Computed properties of AgCd2AlS4 (Ama2)

This crystal was built from AgCd2AlS4 (I-42m; itself a constructed crystal) by rearranging the Al and Cd atoms into a pattern of space group Ama2.

How was it computed?
VASP relaxed the cell in HSE06, with PBE PAW potentials (Al, S, Ag, Cd), a 450 eV cutoff, Gaussian smearing of 0.02 eV, 25% exact exchange screened at 0.2 1/Å, and energies, forces and stresses corrected to twice the k-points along each axis by r2SCAN's change. A copy was also relaxed with r2SCAN (VASP).

Computing times, on virtual CPUs of a shared Intel Xeon server
Method | k-points | One run
HSE06 (VASP) | 3×3×2 | 8.3 min on 16 CPUs
r2SCAN (VASP) | 4×4×3 | 4.2 min on 2 CPUs
mTASK (VASP) | 4×4×3 | 7.4 min on 1 CPU
HSEsol (VASP) | 2×2×2 | 2.4 min on 12 CPUs
One run is the wall time to compute the 16-atom cell from scratch, at fixed geometry with those k-points, plus any analysis of its bands, orbitals and charges, which differs between methods. Semilocal runs correct the energies, forces and stresses of HSE06 (VASP) for a coarse k-mesh, and a single run's time leaves them out.

The formation energy's elemental references include the S8 molecule. The HSE06 k-mesh is coarse, which can put its gap about 0.05 eV off.

Where are the atoms?
{"space_group": "Ama2 (No. 40)", "abc_angstrom": [7.93, 8.02, 11.84], "angles": [90, 90, 90], "sites": [["Cd", "4b", 0.25, 0.2651, 0.2506], ["S", "8c", 0.0006, 0.2671, 0.3861], ["S", "4b", 0.25, 0.0097, 0.1036], ["S", "4b", 0.25, 0.0106, 0.6275], ["Ag", "4b", 0.75, 0.2331, 0.2493], ["Al", "4a", 0, 0, 0.9926], ["Cd", "4a", 0, 0, 0.5042]]}

What does the calculation predict?
Band gap (eV): HSE06 gives 1.96, r2SCAN gives 1.36
Formation energy (eV/atom): HSE06 gives −0.752, r2SCAN gives −0.794
Volume per atom (Å³): HSE06 gives 23.53, r2SCAN gives 23.33

In HSE06 the gap is direct in this ordered cell; the valence edge is mainly S p. mTASK in the program VASP disagrees on the band gap, giving 2.78 eV. PBEsol in the program VASP disagrees on the band gap, giving 0.84 eV.

What is known of its stability?
At 0 K, the machine-learned potential SevenNet-0 finds no imaginary vibration at the zone centre. In HSE06 another ordering, of space group I-42m, lies 67 meV/atom lower.